Relaxed structures from a DFT study of interstitial O in amorphous In-Zn oxide (In:Zn = 5:1)

They can include metastable forms and reference structures, such as a clean host or a free molecule. Learned potentials proposed many of the starting structures, and made any amorphous part.

A periodic cell (In60O103Zn12, charge -2), relaxed in r2SCAN:
175
Lattice="13.3101 0 0 0 13.3101 0 0 0 13.3101" pbc="T T T"
O 4.322 7.159 0.024
O 12.523 5.463 0.065
O 12.058 12.644 0.088
In 2.505 8.666 0.231
In 12.785 10.518 0.373
O 6.66 0.354 0.474
In 5.606 2.24 0.507
In 9.823 2.495 0.514
O 2.934 12.582 0.493
O 3.518 2.154 0.73
In 7.92 5.153 0.756
Zn 11.146 6.739 0.833
In 5.748 8.446 0.95
O 8.017 8.817 0.878
O 9.642 12.016 0.907
O 0.235 1.774 0.953
In 13.292 3.825 1.137
In 3.391 5.455 1.085
O 7.66 3.143 1.296
O 1.924 6.952 1.383
O 1.185 10.009 1.404
In 2.058 0.921 1.48
O 3.923 9.319 1.738
In 9.609 10.129 1.729
O 9.462 6.057 1.847
O 11.194 3.466 1.883
O 6.644 6.362 1.906
In 8.026 13.037 1.866
In 11.386 12.863 2.036
O 9.844 1.059 2.126
In 3.036 11.256 2.071
O 11.858 10.84 2.354
O 11.994 6.719 2.629
O 5.405 2.008 2.694
O 1.089 4.562 2.724
O 7.891 11.159 2.708
O 1.249 12.512 2.673
In 8.158 7.657 2.76
O 4.191 4.997 2.938
In 0.796 6.662 3.141
O 6.118 8.697 3.107
O 9.834 8.754 3.2
O 4.744 11.925 3.168
In 7.431 2.752 3.349
In 10.712 5.006 3.287
O 2.122 1.888 3.44
In 0.369 10.52 3.469
In 3.852 3.086 3.615
O 7.498 0.702 3.721
O 12.141 0.427 3.779
In 10.86 2.107 3.768
In 6.005 5.734 3.8
In 3.942 8.581 3.839
O 2.444 10.236 3.895
In 6.359 10.652 3.978
In 5.322 0.343 4.084
O 9.23 3.509 4.126
O 13.29 8.616 4.312
In 0.87 0.289 4.414
O 2.491 7.219 4.427
In 11.333 7.95 4.386
O 12.019 3.697 4.497
O 6.255 3.873 4.635
O 7.734 6.771 4.633
In 0.778 3.808 4.651
O 9.714 11.788 5.025
O 10.66 6.047 5.1
O 4.996 6.976 5.126
O 0.331 5.898 5.189
O 13.217 11.654 5.289
O 4.636 1.822 5.417
O 2.792 3.851 5.428
O 4.776 9.874 5.372
O 6.329 12.355 5.441
O 2.642 13.146 5.425
O 10.107 1.147 5.512
In 3.191 11.202 5.605
In 8.289 13.288 5.619
Zn 6.486 8.015 5.771
O 7.304 9.755 5.821
In 11.419 12.704 5.763
O 0.605 1.96 5.888
In 3.609 5.685 6.043
In 1.236 7.795 6.039
O 10.086 8.488 6.032
Zn 9.329 2.987 6.148
In 2.703 1.765 6.311
Zn 11.994 5.07 6.282
In 9.004 6.522 6.337
In 9.237 10.354 6.434
In 6.01 2.952 6.595
O 7.748 1.797 6.668
O 1.887 9.959 6.746
Zn 13.232 10.374 6.959
O 8.206 4.621 7.122
In 6.16 11.003 7.135
O 10.954 3.442 7.172
O 5.082 4.678 7.243
O 12.889 8.263 7.22
Zn 12.406 2.035 7.387
O 2.702 6.901 7.395
O 11.294 10.753 7.446
O 7.249 7.294 7.468
O 8.127 11.987 7.461
O 11.927 0.163 7.623
O 4.249 11.761 7.569
O 13.207 5.096 7.817
O 10.468 6.476 7.971
In 10.929 8.579 8.024
O 3.057 1.277 8.209
In 6.546 5.54 8.492
O 9.045 9.477 8.496
Zn 7.734 1.349 8.611
O 5.789 1.694 8.595
In 9.766 4.565 8.633
In 2.488 10.758 8.615
In 13.235 6.83 8.865
In 4.532 0.003 9.003
O 0.373 10.909 8.973
O 0.129 2.183 9.086
O 6.55 10.378 9.233
In 11.913 12.067 9.165
In 3.415 7.471 9.327
In 7.301 8.42 9.252
Zn 12.997 3.971 9.364
O 1.43 8.126 9.431
O 3.916 9.5 9.363
In 8.512 11.359 9.539
O 8.639 2.835 9.601
In 1.815 1.336 9.844
O 5.585 7.148 9.752
O 8.486 0.146 9.896
O 8.325 5.624 9.857
O 11.953 8.401 9.935
O 2.739 12.437 9.927
O 11.091 3.785 10.045
Zn 5.035 2.684 10.147
O 5.777 4.448 10.151
O 10.557 10.973 10.498
In 10.205 1.856 10.615
O 13.109 5.528 10.611
O 11.52 0.226 10.737
O 3.265 2.526 10.725
In 0.468 9.401 10.665
O 5.489 12.552 10.726
In 4.918 10.477 10.934
O 3.02 6.201 10.965
In 7.591 3.913 11.128
O 8.471 8.583 11.054
In 10.548 8.867 11.384
Zn 8.58 6.685 11.495
In 7.184 0.184 11.725
O 1.32 0.654 11.732
O 6.383 2.212 11.73
In 5.008 5.915 11.652
In 11.287 4.859 11.812
O 0.238 11.066 11.825
O 8.212 11.532 11.756
O 3.049 10.14 12.009
In 2.15 12.036 11.968
In 1.118 6.122 12.119
O 10.407 6.828 12.233
In 10.216 12.319 12.172
O 7.063 5.814 12.311
O 9.257 0.995 12.377
In 12.784 1.033 12.409
O 11.501 2.655 12.401
O 0.765 8.161 12.371
O 5.899 9.5 12.439
Zn 3.069 3.177 12.459
O 9.236 4.149 12.547
Zn 7.761 9.817 12.498
O 4.72 4.307 13.113
O 1.794 4.454 13.201
O 10.951 9.572 13.286

A periodic cell (In60O103Zn12, charge -2), relaxed in HSE06:
175
Lattice="13.3101 0 0 0 13.3101 0 0 0 13.3101" pbc="T T T"
O 4.352 7.177 0.027
O 12.519 5.431 0.061
O 12.038 12.662 0.095
In 2.477 8.682 0.265
In 12.755 10.542 0.39
O 6.677 0.355 0.471
In 5.624 2.232 0.508
In 9.836 2.489 0.514
O 2.883 12.57 0.487
O 3.556 2.104 0.671
In 7.927 5.14 0.761
Zn 11.153 6.699 0.837
O 0.304 1.819 0.882
In 5.725 8.504 0.948
O 7.987 8.825 0.88
O 9.633 12.01 0.913
In 0.003 3.841 1.143
In 3.432 5.5 1.095
O 7.663 3.14 1.302
O 1.145 10.011 1.413
In 2.081 0.932 1.469
O 1.996 6.991 1.479
O 3.904 9.353 1.743
In 9.568 10.126 1.715
O 9.469 6.036 1.847
O 11.208 3.449 1.889
O 6.666 6.322 1.936
In 8.026 13.038 1.864
In 11.361 12.855 2.043
O 9.845 1.057 2.12
In 3.015 11.277 2.081
O 11.849 10.852 2.36
O 12.005 6.702 2.639
O 5.406 2.016 2.698
O 1.065 4.56 2.749
In 8.143 7.639 2.748
O 7.87 11.169 2.71
O 1.248 12.525 2.67
O 4.202 4.977 2.939
O 6.095 8.699 3.089
In 0.801 6.66 3.163
O 9.822 8.735 3.157
O 4.732 11.947 3.165
In 7.441 2.753 3.344
In 10.725 4.995 3.288
O 2.161 1.869 3.418
In 0.353 10.514 3.474
In 3.856 3.084 3.626
O 7.506 0.71 3.713
O 12.142 0.434 3.761
In 10.865 2.106 3.767
In 6.005 5.722 3.814
In 3.914 8.591 3.83
O 2.423 10.256 3.893
In 6.337 10.653 3.97
In 5.343 0.351 4.066
O 9.239 3.497 4.115
O 13.259 8.619 4.326
In 0.871 0.291 4.397
In 11.311 7.952 4.36
O 12.019 3.694 4.505
O 2.478 7.252 4.454
O 6.279 3.864 4.638
O 7.729 6.787 4.636
In 0.777 3.822 4.671
O 10.649 6.056 5.085
O 4.986 6.959 5.12
O 9.709 11.789 5.056
O 0.34 5.894 5.196
O 4.757 9.884 5.331
O 13.196 11.657 5.275
O 4.629 1.809 5.411
O 2.801 3.854 5.438
O 6.339 12.362 5.423
O 10.108 1.139 5.501
O 2.6 13.131 5.455
In 3.181 11.201 5.603
In 8.291 13.293 5.616
Zn 6.48 8.01 5.767
O 7.28 9.765 5.827
In 11.416 12.701 5.759
O 0.624 1.965 5.859
O 10.086 8.5 6.02
Zn 9.331 2.987 6.147
In 3.628 5.677 6.072
In 1.222 7.772 6.056
In 2.701 1.745 6.31
Zn 11.976 5.075 6.279
In 9.005 6.53 6.334
In 9.22 10.349 6.44
In 6.002 2.934 6.583
O 7.741 1.797 6.67
O 1.891 9.98 6.762
Zn 13.236 10.38 6.965
O 8.232 4.636 7.127
In 6.176 11.032 7.13
O 10.955 3.436 7.181
O 5.116 4.668 7.242
O 12.902 8.265 7.243
Zn 12.41 2.012 7.384
O 2.721 6.903 7.398
O 7.254 7.291 7.471
O 11.299 10.739 7.46
O 8.125 11.989 7.456
O 11.933 0.139 7.615
O 4.269 11.759 7.567
O 13.184 5.131 7.817
O 10.455 6.494 7.967
In 10.929 8.589 8.013
O 3.047 1.253 8.206
In 6.566 5.54 8.498
O 9.045 9.484 8.49
Zn 7.719 1.36 8.626
O 5.768 1.685 8.6
In 9.775 4.57 8.63
In 2.49 10.77 8.616
In 13.206 6.838 8.883
O 0.378 10.902 9.003
In 4.527 13.302 9.007
O 0.156 2.206 9.055
In 7.295 8.433 9.235
O 6.548 10.377 9.219
In 11.911 12.053 9.167
Zn 12.982 3.981 9.341
In 3.422 7.472 9.326
O 3.884 9.5 9.394
O 1.424 8.073 9.475
In 8.499 11.361 9.54
O 8.659 2.821 9.616
O 5.601 7.152 9.742
In 1.823 1.369 9.837
O 8.437 0.128 9.903
O 8.335 5.597 9.857
O 11.945 8.41 9.94
O 2.765 12.41 9.933
O 11.087 3.801 10.053
Zn 5.031 2.699 10.153
O 5.803 4.453 10.157
O 10.542 10.985 10.493
In 10.214 1.867 10.638
O 13.119 5.519 10.613
O 11.502 0.225 10.726
O 3.252 2.556 10.724
In 0.478 9.375 10.682
O 5.483 12.544 10.726
O 3.073 6.184 10.943
In 4.884 10.492 10.947
O 8.475 8.57 11.036
In 7.604 3.9 11.13
In 10.542 8.873 11.381
Zn 8.595 6.671 11.482
In 7.175 0.176 11.723
O 1.267 0.605 11.656
O 6.391 2.212 11.737
In 5.04 5.918 11.66
In 11.294 4.857 11.814
O 0.234 11.019 11.849
O 8.214 11.53 11.758
In 1.18 6.103 12.048
O 3.038 10.146 12.037
In 2.127 12.024 11.958
O 10.42 6.825 12.223
In 10.201 12.324 12.169
O 7.087 5.798 12.316
O 9.26 0.993 12.377
In 12.78 1.027 12.405
O 11.493 2.634 12.389
O 0.817 8.11 12.368
O 5.882 9.537 12.441
Zn 3.095 3.214 12.471
Zn 7.747 9.802 12.468
O 9.243 4.134 12.553
O 4.731 4.329 13.124
O 1.831 4.514 13.224
O 10.931 9.602 13.268
